Relaxed surfaces of Zr4Zn2O (C2/m)

Miller indices refer to the conventional cell with roughly a = 11.3 Å, b = 3.4 Å, c = 8.0 Å, beta = 125.2°. A slab's termination, or an adsorbate's site, needn't be the most stable one. Unless it was free, the lattice is the bulk crystal's, which may come from another functional.

A (100) slab with O beyond the crystal's formula (4 O, 6 Zn and 12 Zr atoms), relaxed in r2SCAN:
22
Lattice="3.385 0 0 0 7.9441 0 0 0 28.6976" pbc="T T F"
O 0 0.358 7.831
Zn 1.692 4.581 8.495
Zr 0 2.288 8.557
Zr 1.692 7.492 8.763
Zr 0 5.232 10.615
Zn 0 0.156 10.966
Zr 1.692 2.498 11.206
O 1.692 4.695 12.032
Zr 1.692 6.834 12.958
Zn 0 1.219 13.206
Zr 0 4.137 13.438
Zr 1.692 2.018 15.26
Zn 1.692 4.936 15.492
Zr 0 7.265 15.739
O 0 1.46 16.665
Zr 0 3.657 17.492
Zn 1.692 5.999 17.732
Zr 1.692 0.923 18.083
Zr 0 6.607 19.935
Zr 1.692 3.867 20.14
Zn 0 1.574 20.202
O 1.692 5.797 20.867

A (100) slab (6 O, 12 Zn and 24 Zr atoms), relaxed in r2SCAN:
42
Lattice="6.77 0 0 0 7.9441 0 0 0 28.6976" pbc="T T F"
O 6.762 0.292 7.831
Zr 6.755 2.227 8.516
Zn 1.847 4.441 8.526
Zn 4.911 4.452 8.507
Zr 3.391 2.041 8.706
Zr 1.632 7.377 8.777
Zr 5.129 7.389 8.808
Zr 6.762 5.272 10.52
Zr 3.384 5.238 10.687
Zn 3.356 0.166 10.895
Zn 0.028 0.162 10.979
Zr 1.656 2.517 11.227
Zr 5.111 2.492 11.26
O 1.675 4.678 12.03
O 5.093 4.69 12.034
Zr 5.046 6.855 12.926
Zr 1.72 6.819 12.954
Zn 0.048 1.198 13.225
Zn 3.335 1.221 13.184
Zr 6.764 4.151 13.419
Zr 3.393 4.144 13.48
Zr 5.069 2.011 15.217
Zr 1.699 2.004 15.279
Zn 5.128 4.934 15.514
Zn 1.645 4.957 15.472
Zr 6.742 7.281 15.744
Zr 3.417 7.244 15.772
O 0.018 1.477 16.667
O 3.37 1.465 16.664
Zr 3.351 3.663 17.438
Zr 0.036 3.638 17.471
Zn 1.664 5.993 17.718
Zn 5.106 5.989 17.803
Zr 5.078 0.917 18.011
Zr 1.7 0.883 18.178
Zr 0.06 6.723 19.921
Zr 3.334 6.71 19.889
Zr 5.071 4.114 19.991
Zn 3.551 1.703 20.191
Zn 6.616 1.714 20.172
Zr 1.707 3.928 20.181
O 1.701 5.864 20.866

A (100) slab with Zr2O2 beyond the crystal's formula (6 O, 8 Zn and 18 Zr atoms), relaxed in r2SCAN:
32
Lattice="3.385 0 0 0 15.8883 0 0 0 25.9043" pbc="T T F"
Zr 0 15.465 7.901
O 0 1.592 8.486
O 0 9.711 8.71
Zr 0 3.561 9.329
Zn 1.692 5.909 9.444
Zr 0 11.663 9.437
Zn 1.692 13.856 9.378
Zr 1.692 8.874 9.619
Zr 1.692 1.015 9.871
Zr 0 6.694 11.524
Zr 0 14.653 11.492
Zn 0 9.585 11.825
Zn 0 1.643 11.889
Zr 1.692 4.002 12.069
Zr 1.692 11.92 12.082
O 1.692 14.074 12.925
O 1.692 6.181 12.98
Zr 1.692 0.363 13.835
Zr 1.692 8.334 13.823
Zn 0 2.723 14.015
Zn 0 10.67 14.079
Zr 0 5.601 14.412
Zr 0 13.56 14.38
Zr 1.692 3.351 16.034
Zr 1.692 11.38 16.285
Zn 1.692 6.398 16.526
Zr 0 8.591 16.468
Zn 1.692 14.345 16.46
Zr 0 0.805 16.575
O 0 10.544 17.194
O 0 2.774 17.418
Zr 0 4.789 18.004
